Relaxed structures from a DFT study of C2H2 adsorbed on Al/Ni-terminated NiAl(110) precovered with 12.8 Al per nm²

They can include metastable forms and reference structures, such as a clean host or a free molecule. Learned potentials proposed many of the starting structures, and made any amorphous part.

A slab (Al44C2H2Ni32), relaxed in rev-vdW-DF2 with the first 32 atoms held:
80
Lattice="9.9787 0 0 -3.3262 9.408 0 0 0 25" pbc="T T F"
Ni 0 0 6
Al 2.495 0 6
Ni 4.989 0 6
Al 7.484 0 6
Al -0.832 2.352 6
Ni 1.663 2.352 6
Al 4.158 2.352 6
Ni 6.652 2.352 6
Ni -1.663 4.704 6
Al 0.832 4.704 6
Ni 3.326 4.704 6
Al 5.821 4.704 6
Al -2.495 7.056 6
Ni 0 7.056 6
Al 2.495 7.056 6
Ni 4.989 7.056 6
Al 0.832 1.176 8.037
Ni 3.326 1.176 8.037
Al 5.821 1.176 8.037
Ni 8.316 1.176 8.037
Ni 0 3.528 8.037
Al 2.495 3.528 8.037
Ni 4.989 3.528 8.037
Al 7.484 3.528 8.037
Al -0.832 5.88 8.037
Ni 1.663 5.88 8.037
Al 4.158 5.88 8.037
Ni 6.653 5.88 8.037
Ni -1.663 8.232 8.037
Al 0.832 8.232 8.037
Ni 3.326 8.232 8.037
Al 5.821 8.232 8.037
Al 2.494 0.005 10.047
Al 7.495 0.015 10.028
Al 4.159 2.347 10.047
Al 9.136 2.337 10.027
Al 5.826 4.705 10.047
Al 7.478 7.056 10.047
Ni 1.662 2.374 10.072
Ni 6.635 2.365 10.072
Ni -1.641 4.711 10.072
Al 0.854 4.735 10.096
Ni 3.335 4.699 10.074
Al 2.472 7.025 10.096
Ni 4.967 7.049 10.072
Ni -0.009 7.061 10.074
Ni -3.309 9.396 10.071
Ni 1.664 9.386 10.071
Ni 8.316 1.176 12.035
Ni -0.045 3.463 12.017
Ni 5.03 3.498 12.036
Ni -1.705 8.261 12.035
Ni 3.371 8.297 12.017
Al 0.843 1.17 12.125
Ni 3.326 1.176 12.066
Al 5.81 1.182 12.124
Al 2.498 3.536 12.107
Al 7.475 3.538 12.127
Al -0.825 5.887 12.106
Al 4.152 5.873 12.105
Ni 6.653 5.881 12.068
Al 0.828 8.224 12.106
Al 5.83 8.223 12.126
Ni 1.663 5.881 12.462
Al 2.653 0.019 14.146
Al 7.523 0.064 14.125
Al 3.999 2.331 14.147
Al 9.107 2.289 14.125
Al 0.582 4.361 14.098
Al 5.782 4.864 14.15
Al 2.747 7.399 14.1
Al 7.525 6.896 14.15
Al 3.144 4.829 14.639
Al 0.184 6.93 14.639
Al 6.537 2.44 14.713
Al -3.212 9.32 14.712
C 1.246 5.282 15.733
C 2.078 6.477 15.733
H 0.955 4.872 16.71
H 2.367 6.887 16.712

A slab (Al44C2H2Ni32), relaxed in rev-vdW-DF2 with the first 32 atoms held:
80
Lattice="9.9787 0 0 -3.3262 9.408 0 0 0 25" pbc="T T F"
Ni 0 0 6
Al 2.495 0 6
Ni 4.989 0 6
Al 7.484 0 6
Al -0.832 2.352 6
Ni 1.663 2.352 6
Al 4.158 2.352 6
Ni 6.652 2.352 6
Ni -1.663 4.704 6
Al 0.832 4.704 6
Ni 3.326 4.704 6
Al 5.821 4.704 6
Al -2.495 7.056 6
Ni 0 7.056 6
Al 2.495 7.056 6
Ni 4.989 7.056 6
Al 0.832 1.176 8.037
Ni 3.326 1.176 8.037
Al 5.821 1.176 8.037
Ni 8.316 1.176 8.037
Ni 0 3.528 8.037
Al 2.495 3.528 8.037
Ni 4.989 3.528 8.037
Al 7.484 3.528 8.037
Al -0.832 5.88 8.037
Ni 1.663 5.88 8.037
Al 4.158 5.88 8.037
Ni 6.653 5.88 8.037
Ni -1.663 8.232 8.037
Al 0.832 8.232 8.037
Ni 3.326 8.232 8.037
Al 5.821 8.232 8.037
Al 2.5 0 10.047
Al 4.153 2.352 10.047
Al 0.842 4.719 10.027
Al 5.819 4.709 10.047
Al 2.484 7.041 10.027
Al -2.493 7.051 10.047
Ni 5.011 0.007 10.072
Al 7.506 0.031 10.096
Ni 1.642 2.345 10.071
Al 9.125 2.321 10.096
Ni 6.644 2.358 10.074
Ni 3.343 4.692 10.072
Ni 8.316 4.682 10.072
Ni -0.017 7.068 10.072
Ni 4.989 7.079 10.071
Ni -3.318 9.402 10.073
Ni 0.046 3.593 12.016
Ni 4.949 3.557 12.036
Ni 1.663 5.88 12.036
Ni -1.623 8.204 12.035
Ni 3.28 8.167 12.016
Al 0.825 1.17 12.107
Ni 3.326 1.176 12.066
Al 5.827 1.182 12.107
Al 2.504 3.519 12.126
Al 7.48 3.521 12.107
Al -0.843 5.886 12.126
Al 4.17 5.875 12.126
Ni 6.653 5.88 12.066
Al 0.822 8.241 12.126
Al 5.824 8.24 12.107
Ni 8.315 1.176 12.457
Al 2.457 0.157 14.148
Al 4.194 2.194 14.148
Al -0.588 2.697 14.096
Al 5.982 4.722 14.148
Al 0.874 4.765 14.126
Al 2.452 6.996 14.126
Al 7.323 7.039 14.148
Al 3.913 9.063 14.096
Al 9.797 0.128 14.637
Al 6.833 2.224 14.637
Al 3.444 4.621 14.711
Al -0.118 7.14 14.713
C 7.895 0.582 15.732
C 8.736 1.771 15.732
H 7.605 0.171 16.709
H 9.026 2.182 16.709

A slab (Al44C2H2Ni32), relaxed in rev-vdW-DF2 with the first 32 atoms held:
80
Lattice="9.9787 0 0 -3.3262 9.408 0 0 0 25" pbc="T T F"
Ni 0 0 6
Al 2.495 0 6
Ni 4.989 0 6
Al 7.484 0 6
Al -0.832 2.352 6
Ni 1.663 2.352 6
Al 4.158 2.352 6
Ni 6.652 2.352 6
Ni -1.663 4.704 6
Al 0.832 4.704 6
Ni 3.326 4.704 6
Al 5.821 4.704 6
Al -2.495 7.056 6
Ni 0 7.056 6
Al 2.495 7.056 6
Ni 4.989 7.056 6
Al 0.832 1.176 8.037
Ni 3.326 1.176 8.037
Al 5.821 1.176 8.037
Ni 8.316 1.176 8.037
Ni 0 3.528 8.037
Al 2.495 3.528 8.037
Ni 4.989 3.528 8.037
Al 7.484 3.528 8.037
Al -0.832 5.88 8.037
Ni 1.663 5.88 8.037
Al 4.158 5.88 8.037
Ni 6.653 5.88 8.037
Ni -1.663 8.232 8.037
Al 0.832 8.232 8.037
Ni 3.326 8.232 8.037
Al 5.821 8.232 8.037
Al 7.491 0.007 10.075
Ni 1.661 2.349 10.057
Al 9.141 2.345 10.061
Al 4.167 2.359 10.052
Ni 6.653 2.353 10.07
Al 0.835 4.715 10.052
Ni 3.319 4.693 10.057
Al 5.813 4.696 10.055
Ni 8.313 4.707 10.085
Al 2.489 7.046 10.055
Al -2.49 7.065 10.075
Ni 0.001 7.057 10.07
Ni 4.997 7.066 10.058
Al -0.836 9.4 10.061
Ni 1.667 9.407 10.085
Ni 6.651 9.407 10.058
Al 0.835 1.181 12.108
Ni 3.342 1.196 12.051
Al 5.838 1.166 12.111
Ni 8.324 1.204 12.116
Ni 0.014 3.55 12.051
Al 2.493 3.526 12.125
Ni 4.987 3.517 12.109
Al 7.499 3.531 12.115
Al -0.847 5.893 12.111
Ni 1.654 5.874 12.109
Al 4.145 5.862 12.059
Ni 6.618 5.861 12.084
Ni -1.64 8.249 12.117
Al 0.83 8.247 12.115
Ni 3.32 8.193 12.084
Al 5.822 8.233 12.124
Al 2.532 0.144 14.128
Al 4.181 2.167 14.145
Al -0.707 2.435 14.128
Al 0.65 4.664 14.145
Al 5.797 4.772 14.109
Al 7.412 6.944 14.107
Al 2.567 7.056 14.109
Al 4.077 9.303 14.107
Al 6.727 2.345 14.699
Al -0.031 7.124 14.699
Al 6.635 9.383 14.715
Al 3.073 4.345 14.949
C 4.744 5.493 15.675
C 3.598 6.303 15.675
H 5.201 5.272 16.654
H 3.238 6.66 16.654

A slab (Al44C2H2Ni32), relaxed in rev-vdW-DF2 with the first 32 atoms held:
80
Lattice="9.9787 0 0 -3.3262 9.408 0 0 0 25" pbc="T T F"
Ni 0 0 6
Al 2.495 0 6
Ni 4.989 0 6
Al 7.484 0 6
Al -0.832 2.352 6
Ni 1.663 2.352 6
Al 4.158 2.352 6
Ni 6.652 2.352 6
Ni -1.663 4.704 6
Al 0.832 4.704 6
Ni 3.326 4.704 6
Al 5.821 4.704 6
Al -2.495 7.056 6
Ni 0 7.056 6
Al 2.495 7.056 6
Ni 4.989 7.056 6
Al 0.832 1.176 8.037
Ni 3.326 1.176 8.037
Al 5.821 1.176 8.037
Ni 8.316 1.176 8.037
Ni 0 3.528 8.037
Al 2.495 3.528 8.037
Ni 4.989 3.528 8.037
Al 7.484 3.528 8.037
Al -0.832 5.88 8.037
Ni 1.663 5.88 8.037
Al 4.158 5.88 8.037
Ni 6.653 5.88 8.037
Ni -1.663 8.232 8.037
Al 0.832 8.232 8.037
Ni 3.326 8.232 8.037
Al 5.821 8.232 8.037
Al -2.48 7.044 10.014
Ni 0.019 7.042 10.05
Al -0.815 9.398 10.014
Ni 5.018 0.003 10.065
Al 7.514 0.02 10.103
Ni 1.662 2.344 10.07
Ni 6.66 2.346 10.065
Al 9.138 2.317 10.103
Al 4.175 2.363 10.068
Al 0.849 4.696 10.053
Ni 3.346 4.69 10.088
Al 5.816 4.684 10.068
Ni 8.323 4.676 10.065
Al 2.508 7.043 10.053
Ni 4.997 7.061 10.07
Ni -3.309 9.396 10.061
Ni 3.309 1.115 12.017
Ni 6.704 5.916 12.017
Ni -1.618 8.2 11.95
Al 0.836 1.178 12.102
Al 5.813 1.157 12.09
Ni 0.041 3.54 12.083
Al 2.53 3.499 12.117
Al 7.499 3.541 12.09
Al -0.805 5.874 12.12
Ni 1.676 5.871 12.061
Al 4.197 5.857 12.117
Al 0.846 8.208 12.12
Ni 3.329 8.189 12.083
Al 5.821 8.228 12.102
Ni 5.012 3.512 12.192
Ni 8.335 1.162 12.452
Al 0.913 4.661 14.126
Al 2.563 6.994 14.126
Al -2.487 7.071 14.088
Al -0.843 9.396 14.088
Al 3.983 2.079 14.152
Al -0.775 2.691 14.231
Al 6.021 4.959 14.152
Al 3.858 9.241 14.23
Al 9.873 0.076 14.447
Al 6.522 2.443 14.433
Al 3.521 4.567 14.672
Al 0.028 7.037 14.766
C 8.294 0.329 15.855
C 9.106 1.479 15.855
H -0.354 1.769 16.781
H 4.868 9.152 16.781
